Relaxed structures from a DFT study of the Σ9 (221)[1-10] symmetric tilt grain boundary in CsCl-type RhAl

They can include metastable forms and reference structures, such as a clean host or a free molecule. Learned potentials proposed many of the starting structures, and made any amorphous part.

One form of the boundary (RhAl), relaxed in r2SCAN:
{"group": "Cmcm", "cell": {"a": 4.212, "b": 12.637, "c": 26.712}, "sites": [["Al", "4a", 0, 0, 0], ["Al", "4c", 0, 0.3108, 0.25], ["Al", "4c", 0, 0.4408, 0.75], ["Al", "8f", 0, 0.1107, 0.6508], ["Al", "8f", 0, 0.1136, 0.1867], ["Al", "8f", 0, 0.2223, 0.0377], ["Al", "8f", 0, 0.334, 0.6113], ["Al", "8f", 0, 0.4429, 0.0738], ["Rh", "4c", 0, 0.0587, 0.75], ["Rh", "8f", 0, 0.0539, 0.0929], ["Rh", "8f", 0, 0.1664, 0.5547], ["Rh", "8f", 0, 0.2747, 0.6995], ["Rh", "8f", 0, 0.2781, 0.1281], ["Rh", "8f", 0, 0.3892, 0.519], ["Rh", "8f", 0, 0.4959, 0.166]]}

One form of the boundary (48 Al and 48 Rh atoms), relaxed in r2SCAN:
96
Lattice="8.4246 0 0 -2.1061 6.3184 0 0 0 24.7678" pbc="T T T"
Rh 1.061 4.558 0.246
Rh 5.259 4.563 0.26
Al 7.371 3.155 0.747
Al 3.16 3.163 0.751
Rh 5.272 1.755 1.238
Rh 1.045 1.761 1.253
Al 3.154 0.35 1.758
Al 7.376 0.356 1.755
Rh -1.052 5.266 2.198
Rh 3.158 5.278 2.229
Al 1.049 3.863 2.76
Al 5.268 3.863 2.758
Rh 3.167 2.463 3.199
Rh 7.361 2.473 3.209
Al 1.051 1.081 3.777
Al 5.266 1.074 3.773
Rh 1.065 5.996 4.204
Rh 5.254 5.992 4.197
Al 3.151 4.649 4.691
Al -1.046 4.668 4.683
Rh 1.05 3.214 5.169
Rh 5.265 3.195 5.18
Al 3.231 1.709 5.639
Al 7.285 1.7 5.64
Rh 1.039 0.473 6.216
Rh -1.053 3.823 6.938
Rh 3.159 3.823 6.944
Al 1.051 5.284 6.927
Al 5.263 5.284 6.956
Rh 5.251 0.473 7.667
Al 3.073 1.7 8.242
Al 7.444 1.709 8.243
Rh 1.053 3.195 8.703
Rh 5.262 3.214 8.713
Al -1.061 4.649 9.191
Al 3.166 4.668 9.2
Rh 1.041 5.992 9.686
Rh 5.277 5.996 9.679
Al 1.054 1.074 10.11
Al 5.263 1.081 10.105
Rh 3.149 2.473 10.674
Rh 7.379 2.463 10.684
Al 1.055 3.863 11.125
Al 5.262 3.863 11.122
Rh -1.054 5.278 11.653
Rh 3.16 5.266 11.684
Al 7.367 0.35 12.125
Al 3.163 0.356 12.128
Rh 1.06 1.755 12.644
Rh 5.258 1.761 12.63
Al -1.052 3.163 13.131
Al 3.158 3.155 13.135
Rh 1.046 4.563 13.622
Rh 5.273 4.558 13.637
Al -1.057 5.963 14.139
Al 3.164 5.969 14.142
Rh 3.16 1.041 14.613
Rh 7.371 1.052 14.582
Al 1.051 2.455 15.142
Al 5.269 2.455 15.144
Rh -1.043 3.846 15.593
Rh 3.152 3.855 15.583
Al 1.053 5.244 16.157
Al 5.267 5.237 16.161
Rh 1.065 0.327 16.581
Rh 5.253 0.323 16.588
Al 3.168 1.67 17.075
Al 7.365 1.65 17.067
Rh 1.053 3.123 17.563
Rh 5.268 3.105 17.553
Al -0.967 4.619 18.024
Al 3.087 4.609 18.023
Rh 5.28 5.845 18.6
Al 1.055 1.035 19.34
Al 5.267 1.035 19.311
Rh 3.159 2.495 19.328
Rh 7.371 2.495 19.322
Rh 1.067 5.845 20.051
Al -1.125 4.609 20.627
Al 3.245 4.619 20.626
Rh 1.056 3.105 21.097
Rh 5.266 3.123 21.087
Al 3.152 1.65 21.584
Al 7.38 1.67 21.575
Rh 1.041 0.323 22.063
Rh 5.277 0.327 22.069
Al 1.055 5.237 22.489
Al 5.265 5.244 22.494
Rh 3.169 3.846 23.057
Rh -1.06 3.855 23.068
Al 1.057 2.455 23.506
Al 5.263 2.455 23.508
Rh 7.373 1.041 24.037
Rh 3.158 1.052 24.068
Al -1.048 5.969 24.509
Al 3.155 5.963 24.512

One form of the boundary (RhAl), relaxed in r2SCAN:
{"group": "Cmc2_1", "cell": {"a": 4.212, "b": 12.637, "c": 24.696}, "sites": [["Al", "4a", 0, 0.043, 0.1128], ["Al", "4a", 0, 0.0681, 0.4504], ["Al", "4a", 0, 0.153, 0.9085], ["Al", "4a", 0, 0.1694, 0.2795], ["Al", "4a", 0, 0.1768, 0.6559], ["Al", "4a", 0, 0.2652, 0.0716], ["Al", "4a", 0, 0.2905, 0.49], ["Al", "4a", 0, 0.3694, 0.8704], ["Al", "4a", 0, 0.3756, 0.2316], ["Al", "4a", 0, 0.3944, 0.6876], ["Al", "4a", 0, 0.3995, 0.3361], ["Al", "4a", 0, 0.4872, 0.0319], ["Rh", "4a", 0, 0.0077, 0.7116], ["Rh", "4a", 0, 0.0152, 0.3531], ["Rh", "4a", 0, 0.0983, 0.0111], ["Rh", "4a", 0, 0.1237, 0.5513], ["Rh", "4a", 0, 0.2015, 0.8066], ["Rh", "4a", 0, 0.2134, 0.1705], ["Rh", "4a", 0, 0.2352, 0.3903], ["Rh", "4a", 0, 0.3199, 0.9712], ["Rh", "4a", 0, 0.3452, 0.5898], ["Rh", "4a", 0, 0.4318, 0.1314], ["Rh", "4a", 0, 0.4431, 0.7802], ["Rh", "4a", 0, 0.4582, 0.4328]]}

One form of the boundary (RhAl), relaxed in r2SCAN:
{"group": "Cmcm", "cell": {"a": 4.212, "b": 12.637, "c": 24.716}, "sites": [["Al", "4c", 0, 0.0519, 0.25], ["Al", "4c", 0, 0.3006, 0.25], ["Al", "8f", 0, 0.0548, 0.6], ["Al", "8f", 0, 0.1682, 0.0596], ["Al", "8f", 0, 0.2782, 0.6429], ["Al", "8f", 0, 0.3886, 0.0208], ["Al", "8f", 0, 0.4976, 0.1816], ["Rh", "4a", 0, 0, 0], ["Rh", "4c", 0, 0.3302, 0.75], ["Rh", "8f", 0, 0.114, 0.6955], ["Rh", "8f", 0, 0.1152, 0.1593], ["Rh", "8f", 0, 0.2226, 0.5398], ["Rh", "8f", 0, 0.3331, 0.1187], ["Rh", "8f", 0, 0.4429, 0.5801]]}

One form of the boundary (50 Al and 50 Rh atoms), relaxed in r2SCAN:
100
Lattice="8.4246 0 0 2.1061 6.3184 0 0 0 25.8943" pbc="T T T"
Rh 4.202 4.902 0.455
Rh 8.429 4.896 0.509
Al 2.095 3.496 0.975
Al 6.326 3.486 0.992
Rh 4.216 2.082 1.438
Rh 8.418 2.086 1.459
Al 2.095 0.708 1.901
Al 6.328 0.683 2.028
Rh 6.327 5.603 2.436
Rh 2.093 5.619 2.457
Al 4.203 4.22 2.882
Al 8.429 4.194 3.045
Rh 2.1 2.787 3.391
Rh 6.321 2.801 3.42
Al 4.227 1.334 3.941
Al 8.41 1.456 4.039
Rh 2.095 0.028 4.296
Rh 6.325 0.02 4.487
Al 2.047 4.848 4.96
Al 6.378 4.878 4.968
Rh 4.206 3.432 5.175
Rh 8.422 3.482 5.493
Rh 8.453 0.628 6.451
Rh 4.164 0.706 6.456
Al 6.321 2.132 6.469
Al 4.216 5.528 6.468
Al 2.088 2.209 6.572
Rh 4.232 3.472 7.764
Al 1.979 4.845 7.913
Al 6.467 4.853 7.895
Rh 6.327 0.074 8.422
Rh 2.09 0.093 8.607
Al 8.411 1.548 8.82
Al 4.225 1.369 8.977
Rh 2.086 2.84 9.497
Rh 6.347 2.861 9.501
Al 8.433 4.239 9.854
Al 4.205 4.267 10.036
Rh 2.092 5.655 10.435
Rh 6.335 5.644 10.455
Al 6.332 0.729 10.881
Al 2.1 0.752 11.002
Rh 8.426 2.128 11.437
Rh 4.217 2.117 11.485
Al 2.101 3.535 11.926
Al 6.329 3.525 11.921
Rh 8.428 4.933 12.402
Rh 4.213 4.943 12.45
Al 4.216 0.018 12.922
Al 8.426 0.021 12.917
Rh 6.328 1.416 13.402
Rh 2.101 1.423 13.456
Al 4.205 2.832 13.94
Al 8.435 2.822 13.922
Rh 2.113 4.232 14.406
Rh 6.314 4.236 14.386
Al 8.436 5.61 14.848
Al 4.203 5.635 14.975
Rh 4.203 0.716 15.383
Rh 8.438 0.699 15.405
Al 6.327 2.099 15.829
Al 2.102 2.125 15.992
Rh 8.43 3.531 16.339
Rh 4.21 3.518 16.367
Al 6.304 4.985 16.888
Al 2.121 4.862 16.987
Rh 8.435 6.291 17.243
Rh 4.206 6.298 17.435
Al 4.153 1.44 17.915
Al 8.483 1.471 17.907
Rh 6.325 2.887 18.123
Rh 2.109 2.837 18.441
Al 6.315 0.791 19.415
Al 4.21 4.186 19.417
Rh 6.366 5.613 19.403
Rh 2.078 5.691 19.399
Al 8.443 4.109 19.519
Rh 6.299 2.846 20.711
Al 4.064 1.465 20.842
Al 8.552 1.474 20.86
Rh 4.203 6.244 21.369
Rh 8.441 6.226 21.554
Al 2.12 4.77 21.768
Al 6.306 4.949 21.924
Rh 4.184 3.457 22.448
Rh 8.445 3.479 22.444
Al 2.098 2.08 22.801
Al 6.326 2.052 22.983
Rh 4.196 0.674 23.403
Rh 8.439 0.663 23.382
Al 4.198 5.59 23.829
Al 8.43 5.567 23.949
Rh 2.105 4.191 24.384
Rh 6.314 4.201 24.432
Al 4.202 2.793 24.868
Al 8.43 2.783 24.874
Rh 2.103 1.385 25.349
Rh 6.317 1.375 25.398
Al 2.105 6.298 25.864
Al 6.315 6.301 25.869

The cleaved cell (26 Al and 26 Rh atoms), relaxed in r2SCAN:
52
Lattice="4.2123 0 0 2.1061 6.3184 0 0 0 39.7123" pbc="T T F"
Al 4.214 5.661 7.14
Rh 4.214 0.729 7.609
Al 2.108 2.192 7.842
Rh 4.214 3.53 8.507
Al 2.108 4.882 8.842
Rh 4.214 6.317 9.536
Al 4.214 1.407 9.953
Rh 2.108 2.798 10.48
Al 4.214 4.196 10.92
Rh 2.108 5.605 11.45
Al 2.108 0.7 11.952
Rh 4.214 2.096 12.457
Al 2.108 3.5 12.923
Rh 4.214 4.899 13.418
Al 2.108 6.301 13.916
Rh 2.108 1.385 14.429
Al 4.214 2.797 14.934
Rh 2.108 4.202 15.388
Al 4.214 5.585 15.896
Rh 4.214 0.67 16.404
Al 2.108 2.087 16.899
Rh 4.214 3.504 17.344
Al 2.108 4.915 17.951
Rh 4.214 6.258 18.361
Al 4.214 1.434 18.914
Rh 2.108 2.848 19.254
Al 2.108 0.755 20.602
Al 4.214 3.93 20.603
Rh 2.108 5.587 20.604
Rh 2.108 2.86 21.948
Al 4.214 1.448 22.291
Rh 4.214 6.278 22.842
Al 2.108 4.931 23.257
Rh 4.214 3.527 23.853
Al 2.108 2.112 24.309
Rh 4.214 0.696 24.791
Al 4.214 5.611 25.309
Rh 2.108 4.23 25.811
Al 4.214 2.826 26.276
Rh 2.108 1.416 26.765
Al 4.214 0.017 27.277
Rh 4.214 4.934 27.772
Al 2.108 3.523 28.301
Rh 4.214 2.12 28.73
Al 2.108 0.732 29.274
Rh 2.108 5.651 29.721
Al 4.214 4.236 30.26
Rh 2.108 2.809 30.706
Al 4.214 1.466 31.333
Rh 2.108 0.053 31.641
Al 2.108 4.902 32.219
Rh 4.214 3.624 32.573
